Relaxed crystal structures

LiAgTiF6 (P-31c), relaxed in r2SCAN:
{"group": "P-31c", "cell": {"a": 5.167, "c": 10.257}, "sites": [["Li", "2c", "1/3", "2/3", 0.25], ["Ag", "2b", 0, 0, 0], ["Ti", "2d", "2/3", "1/3", 0.25], ["F", "12i", 0.0197, 0.3825, 0.6469]]}

LiAgTiF6 (P321), relaxed in r2SCAN:
{"group": "P321", "cell": {"a": 8.894, "c": 5.167}, "sites": [["Ti", "1a", 0, 0, 0], ["Ti", "2d", "1/3", "2/3", 0.4884], ["Ag", "3e", 0.3823, 0, 0], ["Li", "3f", 0.7091, 0, 0.5], ["F", "6g", 0.0883, 0.8924, 0.7829], ["F", "6g", 0.3949, 0.533, 0.6947], ["F", "6g", 0.2248, 0.76, 0.2841]]}

NaLiTiF6 (P-31c), relaxed in r2SCAN:
{"group": "P-31c", "cell": {"a": 5.108, "c": 9.719}, "sites": [["Li", "2c", "1/3", "2/3", 0.25], ["Na", "2b", 0, 0, 0], ["Ti", "2d", "2/3", "1/3", 0.25], ["F", "12i", 0.0203, 0.3731, 0.6421]]}
